Relaxed surfaces of Mn5Ti2W8 (P42/mnm)

Miller indices refer to the conventional cell with roughly a = 9.4 Å, c = 5.0 Å. A slab's termination, or an adsorbate's site, needn't be the most stable one. Unless it was free, the lattice is the bulk crystal's, which may come from another functional.

A (110) slab (20 Mn, 8 Ti and 32 W atoms, net moment 9.9 μB), relaxed in r2SCAN with the first 22 atoms held:
60
Lattice="4.9935 0 0 0 13.3238 0 0 0 26.8563" pbc="T T F"
W 0 4.484 11.327
W 0 8.976 11.347
W 1.254 0.051 11.632
W 3.74 0.051 11.632
W 2.497 2.786 11.816
W 2.497 10.671 11.804
Mn 2.497 5.483 11.893
Mn 2.497 7.971 11.938
Ti 0 6.732 12.679
Mn 0 2.202 12.825
Mn 0 11.245 12.799
W 1.243 4.33 14.032
W 3.751 4.33 14.032
Ti 2.497 12.04 14.043
Mn 0 0.093 14.056
Ti 2.497 1.469 14.069
Mn 2.497 6.755 14.056
W 1.243 9.179 14.08
W 3.751 9.179 14.08
Mn 0 2.264 15.313
Mn 0 11.307 15.288
Ti 0 6.777 15.433
Mn 2.497 0.059 7.123
Mn 0 6.666 7.22
Ti 2.497 5.292 7.46
Ti 2.497 8.125 7.476
W 1.256 2.497 7.597
W 3.738 2.497 7.597
W 1.251 10.929 7.57
W 3.743 10.929 7.57
Ti 0 0.084 8.614
Mn 0 4.614 8.562
Mn 0 8.875 8.604
Mn 2.497 1.295 9.537
Mn 2.497 12.187 9.517
W 2.497 4.043 9.666
W 2.497 9.437 9.681
W 1.253 6.735 9.806
W 3.741 6.735 9.806
W 0 2.287 10.142
W 0 11.175 10.117
Mn 2.497 5.541 16.12
Mn 2.497 8.026 16.16
W 2.497 2.832 16.312
W 2.497 10.736 16.297
W 1.254 0.127 16.512
W 3.74 0.127 16.512
W 0 4.525 16.804
W 0 9.025 16.809
W 0 2.331 17.999
W 0 11.222 17.988
W 1.231 6.772 18.133
W 3.763 6.772 18.133
W 2.497 4.175 18.388
W 2.497 9.373 18.378
Mn 2.497 1.427 18.716
Mn 2.497 12.13 18.699
Ti 0 0.111 19.185
Mn 0 4.696 19.584
Mn 0 8.851 19.577

A (110) slab (20 Mn, 8 Ti and 32 W atoms, net moment 10.1 μB), relaxed in r2SCAN with the first 20 atoms held:
60
Lattice="4.9935 0 0 0 13.3238 0 0 0 28.0381" pbc="T T F"
W 0 4.484 12.534
W 0 8.976 12.554
W 1.254 0.051 12.839
W 3.74 0.051 12.839
W 2.497 2.786 13.023
W 2.497 10.671 13.011
Mn 2.497 5.483 13.1
Mn 2.497 7.971 13.145
Ti 0 6.732 13.887
Mn 0 2.202 14.032
Mn 0 11.245 14.006
W 1.243 4.33 15.239
W 3.751 4.33 15.239
Mn 0 0.093 15.263
Ti 2.497 1.469 15.276
Mn 2.497 6.755 15.263
W 1.243 9.179 15.288
W 3.751 9.179 15.288
Ti 2.497 12.04 15.251
Mn 0 11.307 16.495
Mn 0 9.03 7.214
Mn 2.497 0.069 8.313
Mn 0 6.663 8.462
Ti 2.497 5.295 8.656
Ti 2.497 8.139 8.666
W 1.252 10.921 8.738
W 3.742 10.921 8.738
W 1.255 2.504 8.796
W 3.738 2.504 8.796
Ti 0 0.1 9.823
Mn 0 4.597 9.77
Mn 0 8.853 9.831
Mn 2.497 1.29 10.739
Mn 2.497 12.177 10.712
W 2.497 4.041 10.871
W 2.497 9.431 10.883
W 1.253 6.733 11.008
W 3.74 6.733 11.008
W 0 2.29 11.345
W 0 11.169 11.321
Mn 0 2.273 16.517
Ti 0 6.792 16.591
Mn 2.497 5.543 17.314
Mn 2.497 8.037 17.357
W 2.497 2.833 17.51
W 2.497 10.73 17.51
W 1.254 0.136 17.705
W 3.739 0.136 17.705
W 0 4.554 18.002
W 0 9.014 18.117
W 0 2.348 19.197
W 0 11.268 19.151
W 1.231 6.746 19.311
W 3.763 6.746 19.311
W 2.497 9.345 19.53
W 2.497 4.166 19.592
Mn 2.497 1.426 19.903
Mn 2.497 12.13 19.913
Ti 0 0.101 20.385
Mn 0 4.7 20.794

A (100) slab (20 Mn, 8 Ti and 32 W atoms, net moment 4.6 μB), relaxed in r2SCAN with the first 32 atoms held:
60
Lattice="4.9935 0 0 0 9.3885 0 0 0 33.3154" pbc="T T F"
W 0 8.182 11.764
Mn 2.497 4.694 12.097
W 0 1.207 12.43
Mn 2.497 2.334 12.726
Ti 0 3.733 13.083
W 2.497 9.052 13.289
W 1.243 6.385 13.834
W 3.751 6.385 13.834
Mn 0 8.75 14.398
Mn 2.497 4.056 14.524
W 1.254 1.691 15.087
W 3.74 1.691 15.087
W 0 4.358 15.632
Ti 2.497 8.427 15.838
Mn 0 7.028 16.195
W 2.497 5.901 16.491
Mn 0 0 16.824
W 2.497 3.488 17.157
Mn 0 2.36 17.453
Ti 2.497 0.961 17.81
W 0 5.031 18.016
W 1.254 7.698 18.561
W 3.74 7.698 18.561
Mn 2.497 5.333 19.125
Mn 0 0.638 19.251
W 1.243 3.003 19.814
W 3.751 3.003 19.814
W 2.497 0.337 20.359
Ti 0 5.655 20.565
Mn 2.497 7.055 20.922
W 0 8.182 21.218
Mn 2.497 4.694 21.551
Mn 0 9.093 7.221
Mn 0 2.448 7.836
W 2.497 3.739 8.048
Ti 2.497 1 8.411
W 0 5.014 8.64
W 1.24 7.66 9.226
W 3.753 7.66 9.226
Mn 2.497 5.395 9.632
Mn 0 0.657 9.71
W 1.242 2.992 10.381
W 3.752 2.992 10.381
W 2.497 0.34 10.888
Ti 0 5.616 11.138
Mn 2.497 7.05 11.497
W 0 1.203 21.866
Mn 2.497 2.337 22.133
Ti 0 3.767 22.496
W 2.497 9.042 22.768
W 1.243 6.399 23.262
W 3.75 6.399 23.262
Mn 2.497 3.977 23.994
Mn 0 8.757 23.979
W 1.24 1.74 24.373
W 3.753 1.74 24.373
W 0 4.353 25.001
Ti 2.497 8.379 25.241
W 2.497 5.629 25.572
Mn 0 6.912 25.798

A (001) slab (30 Mn, 12 Ti and 48 W atoms, net moment 12.8 μB), relaxed in r2SCAN with the first 30 atoms held:
90
Lattice="9.3885 0 0 0 9.454 0 0 0 28.4778" pbc="T T F"
Mn 0 0 12.364
Mn 2.36 0.629 12.364
W 5.031 1.192 12.364
Mn 0.638 2.427 12.364
Ti 5.655 3.741 12.364
W 8.182 4.394 12.364
W 1.207 5.06 12.364
Ti 3.733 5.713 12.364
Mn 8.75 7.028 12.364
W 4.358 8.262 12.364
Mn 7.028 8.825 12.364
W 7.698 1.737 13.618
W 3.003 2.99 13.606
W 6.385 6.464 13.606
W 1.691 7.717 13.618
W 3.488 0.333 14.86
Ti 0.961 0.986 14.86
Mn 5.333 2.301 14.86
W 0.337 3.535 14.86
Mn 7.055 4.098 14.86
Mn 4.694 4.727 14.86
Mn 2.334 5.356 14.86
W 9.052 5.919 14.86
Mn 4.056 7.154 14.86
Ti 8.427 8.468 14.86
W 5.901 9.121 14.86
W 7.698 1.737 16.103
W 3.003 2.99 16.114
W 6.385 6.464 16.114
W 1.691 7.717 16.103
Mn 0.672 2.502 7.302
Mn 8.716 6.952 7.302
Mn 0 0 7.356
Mn 2.421 0.633 7.374
Mn 6.967 8.821 7.374
Ti 5.673 3.729 7.535
Ti 3.715 5.725 7.535
W 5.04 1.186 7.631
W 8.184 4.381 7.648
W 1.205 5.073 7.648
W 4.349 8.269 7.631
W 7.682 1.801 8.504
W 3.044 3.037 8.51
W 6.344 6.417 8.51
W 1.706 7.653 8.504
W 3.479 0.328 9.927
Ti 0.962 0.998 9.868
Mn 5.34 2.319 9.927
W 0.331 3.526 9.917
Mn 7.044 4.089 9.935
Mn 4.694 4.727 9.904
Mn 2.345 5.365 9.935
W 9.057 5.928 9.917
Mn 4.048 7.135 9.927
Ti 8.426 8.456 9.868
W 5.91 9.126 9.927
W 7.702 1.72 11.085
W 3.007 2.995 11.092
W 6.382 6.459 11.092
W 1.686 7.734 11.085
Mn 0 0 17.303
Mn 2.351 0.64 17.314
Mn 0.637 2.419 17.315
Mn 8.752 7.035 17.315
Mn 7.037 8.814 17.314
W 5.021 1.197 17.379
Ti 5.653 3.739 17.4
W 8.178 4.402 17.373
W 1.211 5.052 17.373
Ti 3.735 5.715 17.4
W 4.368 8.257 17.379
W 7.684 1.743 18.622
W 1.704 7.711 18.622
W 2.998 3.004 18.652
W 6.391 6.45 18.652
W 3.433 0.352 19.732
W 0.364 3.501 19.739
W 9.024 5.953 19.739
W 5.955 9.102 19.732
Ti 0.918 0.962 19.765
Ti 8.471 8.492 19.765
Mn 7.109 4.072 20.023
Mn 4.694 4.727 20.043
Mn 2.279 5.382 20.023
Mn 5.318 2.209 20.096
Mn 4.07 7.245 20.096
W 7.876 1.458 20.958
W 2.693 2.633 21
W 6.695 6.821 21
W 1.513 7.996 20.958

A (101) slab (30 Mn, 12 Ti and 48 W atoms, net moment 10.1 μB), relaxed in r2SCAN with the first 30 atoms held:
90
Lattice="9.3885 0 0 0 10.6918 0 0 0 27.3723" pbc="T T F"
Ti 3.733 1.356 11.785
Ti 0.961 6.702 11.785
W 1.691 3.714 11.958
W 3.003 9.06 11.958
W 1.207 0.779 12.091
W 3.488 6.125 12.091
W 8.182 0.19 12.401
W 5.901 5.536 12.401
W 6.385 2.601 12.533
W 7.698 7.947 12.533
Ti 8.427 4.959 12.706
Ti 5.655 10.305 12.706
Mn 4.056 3.796 13.32
Mn 0.638 9.142 13.32
W 9.052 2.705 13.897
W 5.031 8.051 13.897
Mn 2.334 2.207 14.16
W 1.691 4.875 14.156
Mn 2.36 7.553 14.16
W 3.003 10.221 14.156
Mn 4.694 1.651 14.454
Mn 0 6.997 14.454
Mn 7.055 1.094 14.747
Mn 7.028 6.44 14.747
W 6.385 3.772 14.751
W 7.698 9.118 14.751
W 0.337 0.596 15.011
W 4.358 5.942 15.011
Mn 8.75 4.851 15.587
Mn 5.333 10.197 15.587
Ti 0.887 4.544 7.511
Ti 3.807 9.89 7.511
W 1.508 1.188 7.663
W 3.186 6.534 7.663
W 3.462 3.9 7.95
W 1.233 9.246 7.95
W 6.594 0.191 8.142
W 7.489 5.537 8.142
W 5.918 3.275 8.157
W 8.165 8.621 8.157
Ti 8.382 2.692 8.379
Ti 5.7 8.038 8.379
Mn 4.069 1.508 8.781
Mn 0.625 6.854 8.781
W 9.014 0.413 9.433
W 5.069 5.759 9.433
W 1.689 2.553 9.688
W 3.005 7.899 9.688
Mn 2.334 5.264 9.826
Mn 2.36 10.61 9.826
Mn -0.001 4.689 10.006
Mn 4.695 10.035 10.006
W 6.364 1.422 10.308
W 7.719 6.768 10.308
Mn 7.03 4.095 10.399
Mn 7.053 9.441 10.399
W 4.364 3.636 10.629
W 0.331 8.982 10.629
Mn 8.757 2.521 11.165
Mn 5.326 7.867 11.165
Ti 3.737 3.696 16.227
Ti 0.957 9.042 16.227
W 3.012 0.717 16.383
W 1.682 6.063 16.383
W 1.205 3.099 16.47
W 3.489 8.444 16.47
W 8.157 2.51 16.773
W 5.926 7.856 16.773
W 6.398 4.925 16.964
W 7.685 10.271 16.964
Ti 5.64 1.926 17.157
Ti 8.443 7.272 17.157
Mn 0.659 0.756 17.727
Mn 4.036 6.102 17.727
W 9.05 4.938 18.236
W 5.033 10.284 18.236
W 3.088 1.969 18.52
W 1.606 7.315 18.52
Mn 2.286 4.557 18.609
Mn 2.409 9.903 18.609
W 7.601 0.9 19.022
Mn 4.717 4.013 19.041
W 6.482 6.246 19.022
Mn 9.366 9.359 19.041
W 0.379 2.675 19.157
W 4.315 8.021 19.157
Mn 7.106 3.455 19.292
Mn 6.977 8.8 19.292
Mn 5.204 1.557 20.109
Mn 8.879 6.903 20.109

A (111) slab (30 Mn, 12 Ti and 48 W atoms, net moment 13.6 μB), relaxed in r2SCAN with the first 30 atoms held:
90
Lattice="10.6339 0 0 -2.3449 10.4315 0 0 0 26.2764" pbc="T T F"
Mn 8.289 1.863 11.366
W 10.371 0.156 11.816
W 4.037 1.801 12.02
W 7.414 6.065 12.013
Mn -0.261 2.902 12.104
Mn -1.457 8.112 12.093
Mn 5.381 9.969 12.119
Mn 0.064 10.083 12.066
Ti 2.648 6.376 12.191
W 2.709 9.453 12.345
W -0.277 5.633 12.375
W 5.04 4.498 12.904
W 2.097 3.942 13.003
W 4.879 7.47 12.99
Ti 6.268 1.711 13.371
Ti 7.965 3.879 13.356
Mn 0.627 8.011 13.363
W 1.502 1.647 13.724
W 7.009 8.552 13.736
W 9.193 1.092 13.823
W -1.454 6.569 14.381
W 1.531 10.389 14.352
Ti -1.394 9.645 14.536
Mn 3.86 2.688 14.623
Mn 6.508 6.052 14.607
Mn 2.711 7.909 14.634
W -0.438 3.789 14.707
Mn 1.191 5.938 14.661
W 4.474 9.956 14.714
W 3.862 5.433 14.911
Mn 10.148 0.391 7.351
Mn 2.019 0.995 8.039
Mn 7.746 8.106 8.04
Mn 2.508 8.332 7.96
Mn 0.836 6.158 8.078
W -0.124 8.607 8.095
W 6.145 0.233 8.304
Ti 5.033 4.444 8.28
W 9.338 4.368 8.34
W 2.154 3.552 8.533
W 5.205 7.525 8.477
W 7.421 2.528 8.811
W 4.428 2.149 9.114
W 7.105 5.614 9.128
Mn 3.01 6.124 9.247
Ti -0.371 2.097 9.444
Ti 6.179 10.272 9.416
W 1.456 10.211 9.749
W -1.319 6.725 9.794
W -1.467 9.682 9.802
W 3.903 8.517 10.33
W 0.884 4.678 10.362
Mn 8.842 4.18 10.622
Ti 0.957 7.765 10.571
Mn 6.202 0.818 10.677
W 1.876 1.928 10.73
Mn 3.536 4.097 10.697
Mn 5.029 6.021 10.689
W 6.797 8.117 10.745
W 6.248 3.534 10.883
Mn 5.921 3.71 15.377
W 7.987 2.047 15.835
Mn 0.067 1.492 16.025
W 1.733 3.666 16.01
Mn 8.023 4.762 16.037
W 5.09 7.891 15.997
Mn 6.861 9.994 16.034
Mn 5.385 1.403 16.109
Ti 0.29 8.265 16.15
W 2.715 0.914 16.361
W 7.984 7.5 16.389
W 2.683 6.358 16.885
W 2.571 9.296 16.917
W -0.232 5.814 16.959
Ti 5.729 5.742 17.32
Ti 3.941 3.5 17.373
Mn -1.748 9.892 17.469
W 9.812 3.43 17.608
W 4.791 10.375 17.611
W 6.845 3.018 17.884
W 1.453 2.037 18.199
W 6.665 8.487 18.248
Ti 9.205 1.133 18.437
W 4.92 1.215 18.387
W 8.105 5.341 18.428
W 1.313 7.451 18.588
Mn 1.541 4.658 18.718
Mn 4.099 7.825 18.703
Mn 0.413 9.9 18.659
Mn -1.301 7.696 18.785

A (210) slab (30 Mn, 12 Ti and 48 W atoms, net moment 8.6 μB), relaxed in r2SCAN with the first 33 atoms held:
90
Lattice="4.9935 0 0 0 21.0228 0 0 0 27.1607" pbc="T T F"
Mn 2.497 18.435 11.249
W 0 3.353 11.347
Mn 0 12.637 11.592
W 0 0.898 11.838
Mn 2.497 6.84 11.935
Ti 2.497 13.939 12.04
Mn 0 10.246 12.092
Mn 2.497 20.781 12.08
Ti 0 19.371 12.39
W 2.497 2.361 12.808
W 0 7.607 12.789
W 2.497 9.372 12.863
W 1.243 16.664 12.912
W 3.751 16.664 12.912
W 1.254 4.98 13.502
W 3.74 4.98 13.502
Mn 0 14.299 13.472
Mn 2.497 18.956 13.703
Mn 0 2.59 13.934
W 1.254 11.908 13.904
W 3.74 11.908 13.904
W 1.243 0.224 14.494
W 3.751 0.224 14.494
W 2.497 7.516 14.543
W 0 9.281 14.617
W 2.497 14.527 14.598
Ti 0 18.541 15.016
Mn 0 6.643 15.315
Mn 2.497 17.13 15.326
Ti 2.497 2.95 15.366
Mn 2.497 10.049 15.471
W 0 15.99 15.569
Mn 0 4.252 15.814
Mn 0 20.92 7.284
Mn 2.497 15.221 7.582
Mn 2.497 8.286 7.694
Mn 0 18.441 7.809
Ti 2.497 1.382 7.945
W 0 9.501 7.94
Ti 0 6.805 8.206
W 2.497 10.747 8.648
W 0 15.888 8.653
W 2.497 17.86 8.7
W 1.24 4.047 8.878
W 3.753 4.047 8.878
Mn 0 1.685 9.139
Mn 2.497 6.361 9.339
W 1.28 13.386 9.38
W 3.714 13.386 9.38
Mn 0 11.062 9.644
W 1.245 20.267 9.699
W 3.749 20.267 9.699
W 1.247 8.638 10.267
W 3.746 8.638 10.267
W 2.497 15.901 10.281
W 2.497 1.88 10.382
W 0 17.652 10.409
Ti 0 5.941 10.775
Mn 2.497 4.522 11.142
Mn 0 15.022 11.134
Ti 2.497 11.327 11.156
W 0 13.53 16.061
Mn 2.497 19.485 16.118
Mn 0 1.86 16.288
Ti 2.497 5.563 16.259
Mn 2.497 12.368 16.262
Ti 0 10.956 16.635
W 2.497 15.017 17.042
W 0 20.248 17.007
W 2.497 0.997 17.111
W 1.247 8.256 17.142
W 3.746 8.256 17.142
W 1.244 17.663 17.638
W 3.749 17.663 17.638
Mn 0 5.822 17.769
W 1.277 3.489 18.033
W 3.716 3.489 18.033
Mn 2.497 10.55 18.062
Mn 0 15.286 18.297
W 1.239 12.883 18.533
W 3.755 12.883 18.533
W 2.497 20.074 18.682
W 0 0.934 18.783
W 2.497 6.138 18.763
Ti 0 10.121 19.205
Ti 2.497 15.612 19.436
W 0 7.396 19.458
Mn 0 19.27 19.635
Mn 2.497 8.613 19.705
Mn 2.497 1.651 19.83

A (201) slab (30 Mn, 12 Ti and 48 W atoms, net moment 16.1 μB), relaxed in r2SCAN with the first 34 atoms held:
90
Lattice="9.3885 0 0 0 13.7521 0 0 0 25.0463" pbc="T T F"
W 7.698 1.037 10.803
Mn 2.334 6.249 10.753
W 6.385 7.921 10.811
W 3.488 12.921 10.969
Mn 0.638 2.422 11.164
Mn 4.694 5.816 11.21
Mn 8.75 9.211 11.256
W 5.901 12.464 11.452
W 3.003 3.711 11.61
W 1.691 10.596 11.617
Mn 7.055 5.384 11.667
Ti 8.427 12.015 11.926
W 5.031 1.573 12.061
W 0.337 4.997 12.076
Ti 3.733 8.307 12.211
Mn 2.36 1.186 12.47
W 7.698 2.858 12.527
W 6.385 9.726 12.519
W 1.207 7.858 12.685
Mn 0 0.754 12.927
Mn 4.056 11.111 12.881
Mn 5.333 4.148 12.972
W 8.182 7.401 13.168
W 3.003 5.533 13.334
W 1.691 12.401 13.326
Mn 7.028 0.321 13.383
Ti 5.655 6.952 13.642
W 9.052 10.262 13.777
W 4.358 13.686 13.793
Ti 0.961 3.244 13.927
W 7.698 4.663 14.236
Mn 2.334 9.875 14.186
W 6.385 11.548 14.243
W 3.488 2.795 14.401
W 7.298 10.922 7.557
Mn 0.422 12.915 7.57
Mn 4.493 2.326 7.689
Mn 8.73 5.549 7.683
W 3.398 9.58 7.957
Mn 7.251 1.874 8.21
W 5.837 8.924 8.198
W 1.597 6.812 8.333
W 2.963 13.637 8.377
Ti 8.397 8.442 8.533
W 5.036 11.757 8.63
W 0.607 1.713 8.738
Ti 3.793 4.865 8.902
Mn 2.256 11.403 9.031
W 6.518 5.99 9.119
W 7.667 12.882 9.149
Mn 5.375 0.545 9.442
W 1.268 4.298 9.36
Mn 4.07 7.452 9.364
Mn 9.375 10.903 9.395
W 8.223 3.842 9.848
W 2.987 1.872 9.889
W 1.692 8.745 9.861
Mn 6.998 10.428 10.025
Ti 5.655 3.333 10.219
W 9.031 6.662 10.307
W 4.343 10.099 10.415
Ti 0.917 13.429 10.457
Mn 0.661 6.037 14.6
Mn 8.734 12.867 14.641
Mn 4.705 9.444 14.726
W 5.934 2.286 14.843
W 1.701 0.501 15.049
W 3.014 7.394 15.063
Mn 7.041 8.989 15.174
Ti 8.501 1.878 15.432
W 5.032 5.132 15.406
W 0.372 8.578 15.508
Ti 3.693 11.898 15.531
Mn 2.427 4.811 15.933
W 7.78 6.625 15.864
W 1.1 11.44 15.964
W 6.404 13.4 15.951
Mn 4.036 0.819 16.433
W 8.085 10.971 16.445
Mn 0 4.372 16.467
Mn 5.25 7.671 16.585
W 1.686 2.339 16.668
W 2.686 9.439 16.66
Mn 6.991 4.109 16.862
Ti 5.593 10.726 16.92
W 4.324 3.248 16.965
W 8.803 13.51 17.024
Ti 1.197 6.858 17.119
W 6.58 1.691 17.357
Mn 2.111 13.333 17.625
